Relaxed structures: Fm-3m Al(110) on Fdd2 Ba3P4(010)

8 cells of Al(110) on 2 of Ba3P4(010), with [001] along [101]; the film is strained by +4.6% and −2.1% in the plane and −0.3% along its normal. The learned potential PET-MAD placed the film on the substrate, for up to three pairs of terminations. DFT then relaxed up to 6 Å on each side of the interface, with the rest of the substrate held and the rest of the film rigid, and the same atoms of each slab alone.

The interface (Al72Ba30P40), relaxed in r2SCAN+rVV10:
142
Lattice="3.0919 7.4118 0 -9.2758 7.4118 0 0 0 48" pbc="T T F"
Ba -4.43 3.88 6.71
Ba -7.522 11.292 6.71
P -1.358 5.068 6.778
P -4.45 12.479 6.778
P -6.222 6.246 8.108
P -0.038 6.246 8.108
P -6.206 8.542 8.053
P -0.022 8.542 8.053
Ba -3.05 7.273 8.339
Ba -6.142 14.685 8.339
P -7.563 9.699 9.452
P -1.379 9.699 9.452
Ba -1.422 3.569 9.653
Ba -4.514 10.981 9.653
Ba -6.131 7.348 11.205
Ba 0.053 7.348 11.205
P -2.956 5.961 11.311
P -6.048 13.373 11.311
Ba -4.635 3.706 12.716
P -1.584 4.859 12.66
Ba -7.727 11.118 12.716
P -4.676 12.271 12.66
P -1.584 2.552 12.773
P -4.676 9.964 12.773
P -6.054 8.847 14.109
P 0.13 8.847 14.109
Ba -9.222 7.49 14.194
Ba -3.039 7.49 14.194
Ba -1.493 3.784 15.793
Ba -4.585 11.195 15.793
P -4.508 5.141 15.877
P 1.676 5.141 15.877
P -3.13 6.258 17.214
P -6.222 13.67 17.214
P -0.038 1.154 17.327
Ba -6.181 7.412 17.27
Ba 0.003 7.412 17.27
P -3.13 8.565 17.327
P -1.416 2.271 18.663
P -4.508 9.683 18.663
Ba -7.677 11.04 18.748
Ba -1.493 11.04 18.748
Ba -3.039 7.334 20.347
Ba -6.13 14.746 20.347
P -6.054 5.977 20.432
P 0.13 5.977 20.432
Ba -1.543 3.706 21.825
P -4.676 4.859 21.768
P 1.508 4.859 21.768
Ba -4.635 11.118 21.825
P -7.768 9.964 21.881
P -1.584 9.964 21.881
P 0.139 1.432 23.245
P -2.984 8.852 23.184
Ba -6.039 7.524 23.295
Ba -0.015 7.451 23.325
Ba -4.617 3.711 24.877
Ba -7.63 11.221 24.852
P -1.508 5.101 24.986
P -4.478 12.628 24.959
P -6.139 6.299 26.29
P -0.067 6.123 26.352
Ba -9.202 7.411 26.433
P -0.069 8.352 26.385
P -6.069 8.585 26.377
Ba -3.135 7.016 27.115
Ba -1.4 3.255 27.571
P -7.378 9.77 27.725
P -1.365 9.491 27.776
Ba -4.334 11.185 27.751
Al -1.153 8.613 30.001
Al -6.785 10.069 30.045
Al -8.163 6.597 30.132
Al 1.518 7.534 30.128
Al -2.791 4.801 30.237
Al -5.451 5.717 30.192
Al -0.003 3.884 30.422
Al -4.029 9.224 30.362
Al 2.116 5.174 31.448
Al -0.607 6.264 31.424
Al 0.481 1.47 31.548
Al -2.189 2.447 31.47
Al -1.851 10.771 31.5
Al -4.559 11.642 31.452
Al -3.285 7.052 31.569
Al -6.116 7.929 31.583
Al -2.741 4.734 33.005
Al -5.48 5.635 33.003
Al 1.49 7.507 32.958
Al -1.199 8.468 32.985
Al -3.936 9.364 33.046
Al -6.631 10.3 33.002
Al -5.1 13.953 32.975
Al -0.055 3.845 33.07
Al 0.534 1.471 34.433
Al -2.169 2.41 34.434
Al 2.076 5.21 34.429
Al -0.615 6.142 34.432
Al -3.336 7.037 34.438
Al -6.051 7.955 34.444
Al -1.778 10.756 34.431
Al -4.492 11.685 34.431
Al -0.036 3.8 35.875
Al -2.742 4.727 35.875
Al -5.447 5.653 35.875
Al -8.152 6.58 35.875
Al 1.51 7.506 35.875
Al -1.196 8.433 35.875
Al -3.901 9.359 35.875
Al -6.607 10.286 35.875
Al 0.547 1.483 37.303
Al -2.159 2.41 37.303
Al 2.092 5.189 37.303
Al -0.613 6.116 37.303
Al -3.318 7.042 37.303
Al -6.024 7.969 37.303
Al -1.772 10.748 37.303
Al -4.478 11.674 37.303
Al -0.031 3.8 38.667
Al -2.737 4.727 38.667
Al -5.442 5.653 38.667
Al -8.148 6.58 38.667
Al 1.514 7.506 38.667
Al -1.191 8.433 38.667
Al -3.896 9.359 38.667
Al -6.602 10.286 38.667
Al 0.551 1.483 40.131
Al -2.155 2.41 40.131
Al 2.096 5.189 40.131
Al -0.609 6.116 40.131
Al -3.314 7.042 40.131
Al -6.02 7.969 40.131
Al -1.768 10.748 40.131
Al -4.474 11.675 40.131
Al -0.029 3.797 41.429
Al -2.734 4.724 41.429
Al -5.44 5.65 41.429
Al -8.145 6.577 41.429
Al 1.517 7.503 41.429
Al -1.189 8.43 41.429
Al -3.894 9.356 41.429
Al -6.599 10.283 41.429

The strained slab of Fm-3m Al(110) alone (Al72), relaxed in r2SCAN+rVV10:
72
Lattice="3.0919 7.4118 0 -9.2758 7.4118 0 0 0 25.6" pbc="T T F"
Al -0.053 3.807 7.105
Al -2.758 4.733 7.105
Al -5.464 5.66 7.105
Al -8.169 6.586 7.105
Al 1.493 7.513 7.105
Al -1.212 8.439 7.105
Al -3.918 9.366 7.105
Al -6.623 10.292 7.105
Al 0.527 1.49 8.411
Al -2.178 2.417 8.411
Al 2.073 5.196 8.411
Al -0.632 6.123 8.411
Al -3.338 7.049 8.411
Al -6.043 7.976 8.411
Al -1.792 10.755 8.411
Al -4.497 11.682 8.411
Al -0.053 3.806 9.902
Al -2.759 4.733 9.902
Al -5.464 5.659 9.902
Al -8.169 6.586 9.902
Al 1.493 7.512 9.902
Al -1.212 8.439 9.902
Al -3.918 9.365 9.902
Al -6.623 10.292 9.902
Al 0.527 1.49 11.341
Al -2.178 2.416 11.341
Al 2.073 5.196 11.341
Al -0.632 6.122 11.341
Al -3.338 7.049 11.341
Al -6.043 7.975 11.341
Al -1.792 10.755 11.341
Al -4.497 11.681 11.341
Al -0.054 3.806 12.795
Al -2.759 4.732 12.795
Al -5.465 5.659 12.795
Al -8.17 6.585 12.795
Al 1.492 7.512 12.795
Al -1.213 8.438 12.795
Al -3.919 9.365 12.795
Al -6.624 10.291 12.795
Al 0.529 1.489 14.222
Al -2.176 2.415 14.222
Al 2.075 5.195 14.222
Al -0.631 6.121 14.222
Al -3.336 7.048 14.222
Al -6.041 7.974 14.222
Al -1.79 10.754 14.222
Al -4.495 11.68 14.222
Al -0.049 3.806 15.587
Al -2.755 4.732 15.587
Al -5.46 5.659 15.587
Al -8.165 6.585 15.587
Al 1.497 7.512 15.587
Al -1.208 8.438 15.587
Al -3.914 9.365 15.587
Al -6.619 10.291 15.587
Al 0.533 1.489 17.051
Al -2.172 2.415 17.051
Al 2.079 5.195 17.051
Al -0.626 6.121 17.051
Al -3.332 7.048 17.051
Al -6.037 7.974 17.051
Al -1.786 10.754 17.051
Al -4.491 11.68 17.051
Al -0.047 3.803 18.349
Al -2.752 4.729 18.349
Al -5.457 5.656 18.349
Al -8.163 6.582 18.349
Al 1.499 7.509 18.349
Al -1.206 8.435 18.349
Al -3.911 9.362 18.349
Al -6.617 10.288 18.349
